Relaxed structures from a DFT study of the aqueous cleavage of the B-O bond of [B(OH)F2-OSiH3]⁻ (a cluster model of borosilicate glass) by water (helped by H3PO4); 3 further explicit waters

They can include metastable forms and fragments. Learned potentials proposed many of the starting structures.

The reactants' complex (1 B, 2 F, 15 H, 10 O, 1 P and 1 Si atoms, charge -1, singlet), relaxed in B3LYP-D4 in a continuum of water:
30
pbc="F F F"
O 0.308 0.707 -1.74
B -0.678 -0.394 -1.99
F 0.037 -1.489 -2.546
F -1.596 0.088 -2.939
O -1.324 -0.781 -0.756
Si -2.203 -2.151 -0.453
O 0.983 -2.86 2.031
O 1.205 2.087 2.284
P 0.908 0.749 1.679
O -0.664 0.673 1.395
O 1.215 -0.347 2.786
O 1.636 0.393 0.389
O -0.679 3.037 -1.464
O 0.541 4.15 0.665
O 1.922 -2.213 -0.426
H -0.121 1.643 -1.644
H -1.325 -3.345 -0.404
H -2.846 -1.955 0.865
H -3.235 -2.35 -1.5
H 1.241 -2.778 1.076
H 0.076 -3.2 2.031
H -0.917 0.118 0.607
H 1.364 4.59 0.402
H 1.087 -1.307 2.501
H -0.239 3.457 -0.673
H 0.892 0.575 -0.894
H -1.622 2.991 -1.239
H 0.821 3.416 1.275
H 1.894 -1.27 -0.133
H 1.319 -2.234 -1.188

The products' complex (1 B, 2 F, 15 H, 10 O, 1 P and 1 Si atoms, charge -1, singlet), relaxed in B3LYP-D4 in a continuum of water:
30
pbc="F F F"
O -0.394 -1.78 -0.969
B 0.82 -2.622 -1.217
F 0.435 -3.694 -2.045
F 1.787 -1.853 -1.945
O -1.981 1.802 3.329
Si -2.692 2.291 1.925
O -0.306 1.697 -1.3
O -0.263 0.003 0.806
P 0.797 0.031 1.899
O 1.261 -1.464 2.194
O 0.398 0.65 3.204
O 2.079 0.804 1.36
O -1.257 -0.293 -2.884
O 2.333 0.803 -1.256
O 1.313 -3.035 0.065
H -0.311 -1.073 -0.207
H -3.826 3.165 2.313
H -1.752 3.061 1.07
H -3.222 1.152 1.132
H -0.97 0.55 -2.45
H -0.671 2.577 -1.123
H -0.36 1.197 -0.444
H 1.475 1.245 -1.444
H -1.088 1.353 3.28
H -0.737 -1.275 -1.789
H -0.732 -0.357 -3.697
H 2.214 0.763 0.359
H 2.196 -0.121 -1.543
H 1.311 -2.053 1.382
H 2.144 -3.527 -0.003

An intermediate (1 B, 2 F, 15 H, 10 O, 1 P and 1 Si atoms, charge -1, singlet), relaxed in B3LYP-D4 in a continuum of water:
30
pbc="F F F"
O -1.771 -0.967 -1.639
B -2.622 -0.559 -0.699
F -2.823 0.735 -0.387
F -3.459 -1.434 -0.115
O -0.901 -0.617 1.287
Si -1.419 0.222 2.619
O -0.118 -3.258 1.309
O 2.663 1.104 -1.851
P 1.423 0.223 -1.404
O 1.221 0.314 0.099
O 1.976 -1.214 -1.798
O 0.193 0.568 -2.215
O 2.518 3.602 -1.053
O 1.291 2.775 1.228
O 0.142 -3.056 -1.42
H -1.05 -0.296 -1.912
H -2.741 -0.335 2.987
H -0.478 0.051 3.756
H -1.542 1.67 2.321
H 0.096 -3.235 -0.448
H -0.86 -3.824 1.568
H -0.088 -0.264 0.801
H 1.224 1.858 0.855
H -0.461 -2.336 1.383
H 2.029 3.452 -0.202
H 2.603 2.077 -1.585
H 0.374 3.064 1.349
H 1.92 4.129 -1.605
H 1.302 -1.956 -1.65
H -0.643 -2.492 -1.578
